Relaxed surfaces of Ti4Mo2Fe7 (R-3m)

Miller indices refer to the conventional cell with roughly a = 4.8 Å, c = 26.1 Å. A slab's termination, or an adsorbate's site, needn't be the most stable one. Unless it was free, the lattice is the bulk crystal's, which may come from another functional.

A (0001) slab (14 Fe, 4 Mo and 8 Ti atoms, net moment 22.3 μB), relaxed in r2SCAN with the first 12 atoms held:
26
Lattice="4.8363 0 0 -2.4182 4.1884 0 0 0 30.5941" pbc="T T F"
Ti 0 0 12.133
Ti 2.418 1.396 12.183
Mo 0 2.792 13.327
Fe 1.215 0.702 14.536
Fe 3.621 0.702 14.536
Fe 2.418 2.785 14.536
Ti 0 2.792 16.058
Fe 0 0 16.512
Ti 2.418 1.396 16.966
Fe 0 1.403 18.489
Fe -1.203 3.487 18.489
Fe 1.203 3.487 18.489
Ti 0 0 7.491
Fe 2.418 1.396 7.701
Ti 0 2.792 8.336
Fe 1.208 0.697 9.776
Fe 3.629 0.697 9.776
Fe 2.418 2.794 9.776
Mo 0 2.792 11.002
Mo 2.418 1.396 19.716
Ti 0 2.792 20.831
Ti 0 0 20.853
Mo 2.418 1.396 22.101
Fe 0 1.396 23.127
Fe -1.209 3.49 23.127
Fe 1.209 3.49 23.127

A (10-14) slab (21 Fe, 6 Mo and 12 Ti atoms, net moment 34.2 μB), relaxed in r2SCAN:
39
Lattice="4.8363 0 0 0 10.3451 0 0 0 24.5919" pbc="T T F"
Fe 0 4.741 7.571
Ti 0 7.679 7.563
Ti 0 2.011 7.675
Mo 2.418 3.976 8.191
Fe 1.212 10.079 8.306
Fe 3.624 10.079 8.306
Fe 2.418 8.104 8.753
Fe 1.202 6.043 9.24
Fe 3.634 6.043 9.24
Mo 2.418 1.966 9.37
Ti 0 3.653 9.905
Fe 0 0.894 10.042
Ti 0 8.459 10.246
Ti 2.418 9.995 10.874
Fe 2.418 7.189 11.023
Ti 2.418 4.399 11.119
Mo 0 6.151 11.668
Fe 1.219 2.04 11.806
Fe 3.617 2.04 11.806
Fe 0 0 12.296
Fe 1.219 8.305 12.786
Fe 3.617 8.305 12.786
Mo 0 4.194 12.924
Ti 2.418 5.946 13.473
Fe 2.418 3.156 13.569
Ti 2.418 0.35 13.717
Ti 0 1.886 14.346
Fe 0 9.451 14.549
Ti 0 6.692 14.687
Mo 2.418 8.379 15.222
Fe 1.202 4.303 15.352
Fe 3.634 4.303 15.352
Fe 2.418 2.241 15.839
Fe 1.212 0.266 16.286
Fe 3.624 0.266 16.286
Mo 2.418 6.37 16.4
Ti 0 8.334 16.917
Ti 0 2.666 17.029
Fe 0 5.604 17.021

A (01-12) slab (21 Fe, 6 Mo and 12 Ti atoms, net moment 35.7 μB), relaxed in r2SCAN:
39
Lattice="4.8363 0 0 0 9.145 0 0 0 25.3511" pbc="T T F"
Ti 0 2.506 7.418
Fe 1.237 4.948 7.441
Fe 3.599 4.948 7.441
Ti 2.418 7.442 7.624
Fe 0 8.97 7.907
Mo 2.418 0.855 8.362
Fe 0 6.619 8.653
Mo 2.418 3.062 9.026
Fe 0 4.295 9.426
Ti 2.418 5.706 9.916
Ti 0 1.616 9.996
Fe 1.212 8.253 9.964
Fe 3.624 8.253 9.964
Ti 2.418 1.15 11.338
Fe 1.203 3.634 11.404
Fe 3.634 3.634 11.404
Ti 0 6.164 11.484
Fe 2.418 7.614 11.939
Mo 0 8.769 12.307
Fe 2.418 5.308 12.676
Mo 0 1.848 13.044
Fe 2.418 3.003 13.412
Ti 0 4.453 13.867
Fe 1.203 6.983 13.947
Fe 3.634 6.983 13.947
Ti 2.418 0.322 14.013
Fe 1.212 2.364 15.387
Fe 3.624 2.364 15.387
Ti 2.418 4.911 15.436
Ti 0 9.001 15.355
Fe 0 6.322 15.925
Mo 2.418 7.555 16.325
Fe 0 3.998 16.698
Mo 2.418 0.617 16.99
Fe 0 1.647 17.444
Ti 2.418 3.175 17.727
Fe 1.237 5.669 17.91
Fe 3.599 5.669 17.91
Ti 0 8.111 17.933

A (10-17) slab (28 Fe, 8 Mo and 16 Ti atoms, net moment 51.4 μB), relaxed in r2SCAN:
52
Lattice="4.8363 0 0 -2.4182 13.0898 0 0 0 25.5946" pbc="T T F"
Ti 0 6.104 7.595
Fe -1.219 8.677 7.639
Fe 1.219 8.677 7.639
Mo 2.418 11.192 8.072
Ti 0 12.669 8.201
Fe 0 3.281 8.298
Fe 2.418 6.866 8.612
Fe 0 10.221 8.991
Mo 2.418 2.635 9.06
Ti 0 0.664 9.151
Fe 1.207 4.978 9.599
Fe 3.629 4.978 9.599
Ti 0 7.611 9.931
Ti 2.418 9.294 10.111
Fe -1.218 11.779 10.427
Fe 1.218 11.779 10.427
Mo 2.418 1.109 10.833
Ti 0 2.869 10.883
Fe 2.418 6.57 11.016
Fe 0 9.949 11.426
Fe 0 0.276 11.786
Ti 2.418 3.921 11.859
Mo 0 5.748 11.924
Fe -1.221 8.111 12.423
Fe 1.221 8.111 12.423
Ti 2.418 10.691 12.698
Ti 0 12.362 12.896
Fe 1.221 1.851 13.171
Fe 3.615 1.851 13.171
Mo 0 4.215 13.671
Ti 2.418 6.042 13.735
Fe 0 9.687 13.809
Fe 0 0.014 14.168
Fe 2.418 3.393 14.579
Ti 0 7.094 14.712
Mo 2.418 8.854 14.762
Fe -1.201 11.273 15.167
Fe 1.201 11.273 15.167
Ti 2.418 0.668 15.483
Ti 0 2.352 15.664
Fe 1.207 4.985 15.995
Fe 3.629 4.985 15.995
Ti 0 9.298 16.443
Mo 2.418 7.328 16.534
Fe 2.418 12.832 16.604
Fe 2.418 3.096 16.983
Fe 0 6.681 17.297
Ti 2.418 10.384 17.393
Mo 0 11.861 17.522
Fe 1.219 1.286 17.955
Fe 3.617 1.286 17.955
Ti 0 3.859 18

A (10-11) slab (21 Fe, 6 Mo and 12 Ti atoms, net moment 36.7 μB), relaxed in r2SCAN with the first 13 atoms held:
39
Lattice="4.8363 0 0 -2.4182 8.8195 0 0 0 26.3496" pbc="T T F"
Ti 2.418 4.987 11.486
Fe -1.215 7.42 11.799
Fe 1.215 7.42 11.799
Fe 2.418 0.663 12.179
Fe 1.203 2.726 12.559
Fe 3.634 2.726 12.559
Ti 0 5.158 12.872
Ti 0 0.436 13.629
Fe 0 7.753 13.877
Mo 2.418 6.558 14.062
Mo 2.418 4.25 14.432
Fe 0 3.055 14.616
Ti 2.418 1.553 14.864
Ti 0 4.244 7.463
Fe -1.208 6.633 7.674
Fe 1.208 6.633 7.674
Fe 2.418 8.801 7.944
Fe 1.182 2.033 8.446
Fe 3.654 2.033 8.446
Ti 2.418 4.456 8.798
Ti 0 8.638 9.352
Fe 2.418 7.115 9.715
Mo 0 5.91 9.934
Mo 0 3.584 10.329
Fe 2.418 2.387 10.493
Ti 0 0.865 10.736
Ti 0 5.648 15.647
Fe -1.206 8.057 15.947
Fe 1.206 8.057 15.947
Fe 0 1.299 16.284
Fe 1.224 3.384 16.689
Fe 3.612 3.384 16.689
Ti 2.418 5.853 17.188
Ti 2.418 1.041 17.668
Mo 0 7.167 18.135
Fe 2.418 8.431 18.1
Mo 0 4.92 18.445
Ti 0 2.198 18.77
Fe 2.418 3.616 18.815

A (1 0 -1 10) slab (35 Fe, 10 Mo and 20 Ti atoms, net moment 63.9 μB), relaxed in r2SCAN with the first 21 atoms held:
65
Lattice="4.8363 0 0 0 16.4545 0 0 0 25.5802" pbc="T T F"
Mo 2.418 15.953 10.792
Fe 1.203 1.912 10.872
Fe 3.634 1.912 10.872
Ti 0 14.137 11.066
Fe 2.418 10.516 11.58
Fe 0 7.107 11.783
Fe 2.418 3.698 11.986
Ti 0 0.078 12.501
Fe 1.203 12.303 12.694
Fe 3.634 12.303 12.694
Mo 2.418 14.716 12.775
Ti 2.418 8.052 12.907
Ti 0 9.717 12.876
Mo 0 3.052 13.008
Fe 1.215 5.466 13.089
Fe 3.621 5.466 13.089
Ti 2.418 1.236 13.283
Fe 0 14.07 13.797
Fe 2.418 10.661 14
Fe 0 7.252 14.203
Ti 2.418 3.632 14.717
Fe 0 0.204 7.406
Fe 2.418 12.835 7.664
Ti 0 9.229 8.163
Fe 1.222 5.223 8.26
Fe 3.614 5.223 8.26
Mo 2.418 7.766 8.288
Ti 0 2.649 8.543
Mo 0 12.37 8.521
Ti 2.418 0.905 8.551
Fe 1.21 14.804 8.627
Fe 3.627 14.804 8.627
Ti 2.418 10.469 8.925
Fe 0 6.958 9.34
Fe 2.418 3.547 9.467
Fe 0 0.14 9.757
Ti 2.418 12.956 10.234
Fe 1.215 8.735 10.508
Fe 3.622 8.735 10.508
Mo 0 11.192 10.523
Ti 2.418 6.224 10.597
Ti 0 4.524 10.69
Fe 1.216 15.841 14.905
Fe 3.62 15.841 14.905
Mo 0 1.819 14.968
Ti 2.418 13.229 15.083
Ti 0 11.538 15.185
Mo 2.418 6.583 15.256
Fe 1.203 9.033 15.276
Fe 3.633 9.033 15.276
Ti 0 4.841 15.52
Fe 2.418 1.133 16.118
Fe 0 14.213 16.309
Fe 2.418 10.805 16.446
Ti 0 7.305 16.863
Fe 1.202 2.967 17.119
Fe 3.635 2.967 17.119
Ti 0 0.358 17.164
Mo 2.418 5.402 17.246
Ti 2.418 15.124 17.224
Mo 0 10.014 17.486
Fe 1.199 12.551 17.516
Fe 3.637 12.551 17.516
Ti 2.418 8.528 17.622
Fe 0 4.875 18.08

A (01-15) slab (28 Fe, 8 Mo and 16 Ti atoms, net moment 47.4 μB), relaxed in r2SCAN with the first 20 atoms held:
52
Lattice="4.8363 0 0 2.4182 11.1608 0 0 0 27.3844" pbc="T T F"
Ti 2.418 11.045 11.288
Ti 4.836 4.694 11.565
Mo 4.836 9.28 11.662
Fe 1.215 2.199 12.244
Fe 3.621 2.199 12.244
Fe 3.634 7.025 12.543
Fe 6.039 7.025 12.543
Mo 4.836 11.104 13.124
Ti 2.418 4.529 13.222
Ti 2.418 9.339 13.498
Fe 4.836 0.882 13.886
Fe 4.836 3.302 14.027
Fe 4.836 5.722 14.168
Ti 4.836 8.426 14.556
Ti 2.418 2.074 14.833
Mo 2.418 6.661 14.93
Fe 3.621 10.74 15.512
Fe 6.052 10.74 15.512
Fe 1.215 4.405 15.811
Fe 3.621 4.405 15.811
Fe 4.836 6.258 7.438
Fe 4.836 8.565 7.497
Fe 2.418 0.005 7.753
Ti 2.418 2.641 8.127
Ti 2.418 7.333 8.324
Mo 4.836 0.652 8.454
Fe 1.196 4.875 8.962
Fe 3.64 4.875 8.962
Fe 3.623 9.634 9.256
Fe 6.05 9.634 9.256
Mo 4.836 2.517 9.839
Ti 4.836 7.162 9.977
Ti 2.418 0.827 10.206
Fe 2.418 3.517 10.614
Fe 2.418 5.925 10.764
Fe 2.418 8.344 10.91
Mo 2.418 8.467 16.394
Ti 4.836 1.946 16.478
Ti 4.836 6.702 16.769
Fe 4.836 9.422 17.124
Fe 2.418 0.692 17.271
Fe 2.418 3.095 17.416
Ti 2.418 5.828 17.918
Ti 2.418 10.637 18.058
Mo 4.836 4.106 18.215
Fe 3.622 8.203 18.792
Fe 6.051 8.203 18.792
Fe 1.189 1.698 19.063
Fe 3.647 1.698 19.063
Mo 4.836 6.062 19.458
Ti 4.836 10.461 19.572
Ti 2.418 3.807 19.825

A (01-18) slab (28 Fe, 8 Mo and 16 Ti atoms, net moment 49.7 μB), relaxed in r2SCAN:
52
Lattice="4.8363 0 0 0 14.1626 0 0 0 24.2693" pbc="T T F"
Mo 0 7.123 7.532
Ti 2.418 9.338 7.63
Fe 0 12.82 7.636
Fe 1.223 4.861 7.689
Fe 3.614 4.861 7.689
Ti 2.418 2.336 7.895
Fe 0 0.902 8.221
Fe 1.193 11.172 8.847
Fe 3.644 11.172 8.847
Ti 2.418 13.665 8.762
Fe 0 3.222 8.949
Ti 2.418 6.968 9.09
Mo 0 8.681 9.203
Mo 2.418 4.032 9.941
Ti 0 5.8 9.964
Fe 2.418 9.499 10.174
Fe 1.212 1.583 10.251
Fe 3.624 1.583 10.251
Ti 0 13.162 10.351
Fe 2.418 11.804 10.848
Fe 1.213 7.844 11.433
Fe 3.624 7.844 11.433
Ti 0 10.404 11.36
Fe 2.418 14.126 11.523
Ti 0 3.638 11.737
Mo 2.418 5.463 11.77
Mo 0 0.691 12.499
Ti 2.418 2.517 12.533
Fe 0 6.191 12.746
Fe 1.206 12.473 12.836
Fe 3.631 12.473 12.836
Ti 2.418 9.913 12.91
Fe 0 8.513 13.421
Ti 2.418 7.155 13.918
Fe 1.206 4.572 14.018
Fe 3.63 4.572 14.018
Fe 0 10.818 14.096
Ti 2.418 0.355 14.305
Mo 0 2.122 14.328
Mo 2.418 11.636 15.066
Ti 0 13.349 15.179
Fe 2.418 2.932 15.32
Fe 1.226 9.145 15.422
Fe 3.611 9.145 15.422
Ti 0 6.652 15.507
Fe 2.418 5.252 16.049
Ti 0 3.818 16.375
Fe 1.195 1.294 16.581
Fe 3.641 1.294 16.581
Fe 2.418 7.497 16.633
Ti 0 10.979 16.639
Mo 2.418 13.194 16.737

A (11-26) slab (35 Fe, 10 Mo and 20 Ti atoms, net moment 60.4 μB), relaxed in r2SCAN:
65
Lattice="8.3767 0 0 2.7922 9.9611 0 0 0 25.0752" pbc="T T F"
Fe 5.571 7.035 7.416
Mo 5.61 2.697 7.91
Fe 3.419 1.242 8.23
Fe 7.8 1.17 8.215
Ti 9.753 8.379 8.212
Ti 2.877 3.94 8.316
Fe 6.943 8.772 8.308
Ti 8.339 3.945 8.354
Fe 3.499 6.547 8.397
Fe 7.667 6.52 8.418
Ti 4.247 9.135 8.624
Mo 5.585 4.757 8.886
Fe 5.608 0.542 9.214
Fe 9.774 5.9 9.402
Mo 1.382 1.632 9.805
Ti 5.604 7.164 10.241
Fe 6.293 9.919 10.321
Fe 10.466 9.928 10.299
Ti 6.98 2.623 10.405
Ti 4.188 2.655 10.417
Fe 2.8 7.606 10.436
Fe 3.496 5.294 10.536
Fe 7.693 5.303 10.519
Ti 8.367 8.017 10.677
Mo 1.398 3.658 10.993
Fe 4.195 9.348 11.372
Fe 5.579 4.7 11.584
Mo 5.585 0.446 11.966
Ti 9.776 6.05 12.313
Fe 6.268 8.756 12.429
Fe 10.476 8.759 12.44
Ti 2.787 1.433 12.529
Ti 8.382 1.484 12.546
Fe 6.981 6.439 12.538
Fe 3.485 4.119 12.635
Fe 7.693 4.122 12.646
Ti 4.186 6.828 12.762
Mo 5.584 2.471 13.109
Fe 8.383 8.178 13.491
Fe 1.389 3.53 13.703
Mo 4.187 9.219 14.082
Ti 5.594 4.861 14.398
Fe 10.465 7.584 14.54
Fe 2.785 5.272 14.64
Fe 6.268 7.574 14.557
Ti 4.189 0.293 14.67
Ti 6.981 0.262 14.658
Fe 3.495 2.95 14.776
Fe 7.668 2.959 14.754
Ti 8.358 5.714 14.835
Mo 1.41 1.285 15.271
Fe 4.188 6.977 15.674
Fe 5.561 2.375 15.861
Mo 8.376 8.121 16.189
Ti 1.338 3.743 16.451
Fe 2.085 6.331 16.679
Fe 6.294 6.357 16.657
Ti 5.622 8.933 16.721
Fe 7.75 1.675 16.845
Fe 7.018 4.106 16.767
Ti 2.707 8.938 16.76
Fe 3.369 1.747 16.86
Ti 4.208 4.499 16.863
Mo 5.559 0.22 17.165
Fe 8.391 5.843 17.659

A (11-20) slab (35 Fe, 10 Mo and 20 Ti atoms, net moment 60.4 μB), relaxed in r2SCAN with the first 26 atoms held:
65
Lattice="8.3767 0 0 2.7922 8.7083 0 0 0 25.588" pbc="T T F"
Fe 0 0 10.984
Ti 5.584 0.454 10.984
Fe 1.403 1.976 10.984
Mo 5.584 3.185 10.984
Ti 2.792 4.329 10.984
Ti 8.377 4.379 10.984
Mo 5.584 5.523 10.984
Fe 9.766 6.732 10.984
Ti 5.584 8.254 10.984
Fe 3.487 1.976 12.186
Fe 7.675 1.976 12.199
Fe 3.494 6.732 12.199
Fe 7.682 6.732 12.186
Fe 4.188 0 13.402
Ti 1.396 0.454 13.402
Fe 5.592 1.976 13.402
Mo 1.396 3.185 13.402
Ti 6.981 4.329 13.402
Ti 4.188 4.379 13.402
Mo 9.773 5.523 13.402
Fe 5.577 6.732 13.402
Ti 9.773 8.254 13.402
Fe 3.487 1.976 14.617
Fe 7.675 1.976 14.604
Fe 3.494 6.732 14.604
Fe 7.682 6.732 14.617
Fe 7.917 1.656 7.367
Fe 3.397 2.099 7.372
Fe 7.772 6.609 7.372
Fe 3.252 7.052 7.367
Fe 4.188 0 8.5
Fe 5.605 2.002 8.467
Ti 7.048 4.292 8.511
Ti 4.121 4.416 8.511
Fe 5.564 6.706 8.467
Ti 1.44 0.462 8.66
Mo 1.386 3.206 8.663
Mo 9.783 5.502 8.663
Ti 9.729 8.247 8.66
Fe 7.653 1.963 9.728
Fe 3.516 6.746 9.728
Fe 3.523 1.972 9.761
Fe 7.646 6.736 9.761
Fe 0 0 15.806
Ti 5.567 0.45 15.779
Fe 1.406 1.97 15.8
Mo 5.585 3.178 15.846
Ti 2.809 4.334 15.816
Ti 8.36 4.374 15.816
Mo 5.584 5.53 15.846
Fe 9.763 6.739 15.8
Ti 5.602 8.259 15.779
Fe 3.481 1.998 17.091
Fe 7.684 1.971 17.129
Fe 3.485 6.737 17.129
Fe 7.688 6.71 17.091
Ti 1.408 0.444 18.091
Mo 1.392 3.241 18.089
Mo 9.777 5.468 18.089
Ti 9.761 8.264 18.091
Fe 4.188 0 18.188
Fe 5.601 1.975 18.212
Ti 7.029 4.33 18.211
Ti 4.14 4.378 18.211
Fe 5.568 6.733 18.212

A (20-25) slab (42 Fe, 12 Mo and 24 Ti atoms, net moment 71.7 μB), relaxed in r2SCAN with the first 29 atoms held:
78
Lattice="4.8363 0 0 -2.4182 18.7634 0 0 0 26.1986" pbc="T T F"
Mo 0 11.04 11.015
Ti 2.418 7.142 11.073
Ti 0 2.979 11.238
Fe 1.203 0.537 11.468
Fe 3.634 0.537 11.468
Fe 2.418 9.915 11.458
Fe 0 5.732 11.646
Fe -1.215 15.11 11.636
Fe 1.215 15.11 11.636
Fe 0 17.205 11.552
Ti 2.418 12.668 11.867
Ti 0 8.505 12.031
Mo 2.418 4.607 12.089
Mo 2.418 2.437 12.959
Ti 2.418 17.303 13.017
Ti 0 13.14 13.182
Fe 0 1.312 13.402
Fe -1.203 10.698 13.412
Fe 1.203 10.698 13.412
Fe 2.418 8.603 13.496
Fe 1.203 6.507 13.58
Fe 3.634 6.507 13.58
Fe 0 15.893 13.59
Ti 0 4.065 13.811
Mo 2.418 14.768 14.033
Ti 0 18.665 13.975
Mo 2.418 12.598 14.903
Ti 0 8.701 14.961
Ti 2.418 4.537 15.125
Ti 2.418 1.32 7.43
Fe 0 8.304 7.628
Fe -1.232 17.751 7.616
Fe 1.232 17.751 7.616
Fe 2.418 15.643 7.654
Fe 2.418 4.018 7.791
Fe -1.204 13.461 7.778
Fe 1.204 13.461 7.778
Ti 0 11.068 8.053
Mo 0 3.147 8.261
Ti 2.418 6.921 8.265
Ti 0 15.746 9.023
Mo 0 0.966 9.084
Ti 2.418 11.569 9.348
Fe 1.225 9.139 9.476
Fe 3.611 9.139 9.476
Fe 0 18.51 9.518
Fe 0 7.039 9.591
Fe 1.22 4.955 9.689
Fe 3.617 4.955 9.689
Fe 2.418 14.357 9.688
Ti 2.418 2.501 9.895
Mo 0 13.212 10.146
Ti 2.418 17.134 10.085
Fe 0 11.451 15.334
Fe 1.22 2.086 15.356
Fe 3.616 2.086 15.356
Fe 2.418 18.742 15.433
Fe 2.418 7.281 15.525
Fe -1.206 16.66 15.541
Fe 1.206 16.66 15.541
Ti 0 14.205 15.763
Ti 2.418 10.066 15.857
Mo 0 6.111 16.009
Ti 2.418 0.052 16.832
Mo 0 3.946 16.813
Ti 2.418 14.773 17.176
Fe 2.418 2.875 17.349
Fe -1.242 12.247 17.32
Fe 1.242 12.247 17.32
Fe 1.21 8.081 17.44
Fe 3.626 8.081 17.44
Fe 0 10.131 17.401
Ti 2.418 5.661 17.642
Fe 2.418 17.53 17.586
Ti 0 1.447 17.672
Mo 0 16.249 17.844
Mo 0 14.103 18.496
Ti 2.418 10.209 18.603

A (02-21) slab (35 Fe, 10 Mo and 20 Ti atoms, net moment 60.8 μB), relaxed in r2SCAN with the first 26 atoms held:
65
Lattice="4.8363 0 0 -2.4182 17.4724 0 0 0 25.2627" pbc="T T F"
Fe 0 17.138 10.793
Ti 2.418 4.031 11.143
Ti 2.418 8.798 11.525
Fe 0 10.316 11.639
Fe 1.203 1.579 11.65
Fe 3.634 1.579 11.65
Mo 2.418 11.521 11.743
Mo 2.418 13.851 11.93
Fe 1.215 6.32 12.023
Fe 3.621 6.32 12.023
Fe 0 15.056 12.034
Ti 2.418 16.574 12.148
Ti 0 3.869 12.53
Fe 0 8.234 12.88
Ti 0 12.6 13.23
Ti 0 17.367 13.612
Fe 0 1.413 13.727
Fe -1.215 10.148 13.738
Fe 1.215 10.148 13.738
Mo 2.418 2.618 13.831
Mo 2.418 4.947 14.017
Fe 0 6.152 14.121
Fe -1.203 14.889 14.111
Fe 1.203 14.889 14.111
Ti 2.418 7.67 14.236
Ti 2.418 12.438 14.618
Fe 2.418 10.645 7.373
Ti 0 9.155 7.518
Mo 0 11.93 7.711
Fe 2.418 15.528 7.821
Fe 1.183 6.679 7.878
Fe 3.654 6.679 7.878
Mo 0 14.18 7.852
Ti 0 16.908 8.19
Ti 2.418 4.273 8.413
Fe 2.418 8.585 8.677
Ti 2.418 12.965 8.884
Ti 0 0.245 9.528
Fe 2.418 1.776 9.468
Fe -1.208 10.497 9.569
Fe 1.208 10.497 9.569
Mo 0 2.891 9.686
Mo 0 5.19 9.853
Fe 2.418 6.489 9.945
Fe -1.225 15.224 9.938
Fe 1.225 15.224 9.938
Ti 0 7.976 10.121
Ti 0 12.787 10.437
Fe 2.418 16.817 15.035
Ti 0 3.701 15.301
Ti 0 8.4 15.831
Fe 2.418 9.945 15.802
Fe 1.238 1.272 15.853
Fe 3.599 1.272 15.853
Mo 0 11.273 15.882
Mo 0 13.581 16.056
Fe 1.231 5.98 16.196
Fe 3.605 5.98 16.196
Ti 0 16.256 16.239
Fe 2.418 14.695 16.269
Ti 2.418 3.592 16.665
Fe 2.418 7.853 17.114
Ti 2.418 12.243 17.32
Fe -1.191 9.893 17.815
Fe 1.191 9.893 17.815

A (11-23) slab (35 Fe, 10 Mo and 20 Ti atoms, net moment 60.6 μB), relaxed in r2SCAN with the first 23 atoms held:
65
Lattice="8.3767 0 0 -1.3961 9.0378 0 0 0 25.9426" pbc="T T F"
Ti 6.981 2.23 10.96
Ti 4.188 2.279 10.973
Mo 1.396 3.38 11.279
Fe 2.091 8.676 11.501
Fe 6.279 8.679 11.489
Fe 5.577 4.545 11.603
Ti 1.396 6.012 12.01
Fe 6.981 6.45 12.131
Ti 4.188 6.887 12.253
Fe 0.007 8.354 12.66
Fe 3.494 4.224 12.762
Fe 7.682 4.22 12.774
Mo 5.584 0.481 12.984
Ti 0 1.632 13.303
Ti 2.792 1.583 13.29
Mo 5.584 2.733 13.609
Fe 2.091 8.032 13.819
Fe 6.279 8.029 13.831
Fe 1.389 3.898 13.933
Ti 5.584 5.365 14.34
Fe 2.792 5.803 14.461
Ti 0 6.24 14.583
Fe 4.196 7.707 14.99
Ti 1.254 7.116 7.542
Fe 6.845 7.633 7.646
Ti 4.015 8.217 7.839
Fe 1.402 0.524 7.965
Fe -0.812 5.448 8.07
Fe 3.628 5.566 8.061
Mo 5.619 1.772 8.446
Ti 2.883 2.892 8.608
Ti -0.001 2.923 8.654
Mo 5.596 3.939 9.04
Fe 3.474 0.302 9.09
Fe 7.672 0.312 9.119
Fe 1.403 5.158 9.18
Ti 5.588 6.66 9.745
Fe 2.779 7.078 9.817
Ti -0.026 7.531 9.968
Fe -0.67 4.884 10.408
Fe 3.492 4.866 10.428
Fe 4.189 8.993 10.364
Mo 1.41 1.132 10.618
Fe 3.476 3.573 15.114
Fe 7.681 3.612 15.117
Mo 0.006 8.866 15.302
Ti 6.978 0.945 15.605
Ti 4.179 0.994 15.622
Mo 1.399 2.068 15.943
Fe 2.07 7.373 16.205
Fe 6.311 7.384 16.152
Fe 5.56 3.273 16.284
Ti 1.349 4.718 16.744
Ti 4.222 5.63 16.823
Fe 6.97 5.177 16.872
Fe 7.693 2.863 17.448
Fe 0.012 7.092 17.426
Fe 3.454 3.004 17.471
Mo 4.184 8.343 17.527
Ti 2.849 0.308 17.914
Ti 8.314 0.322 17.933
Mo 5.538 1.513 18.091
Fe 2.282 6.527 18.402
Fe 6.146 6.889 18.517
Fe 1.403 2.575 18.557
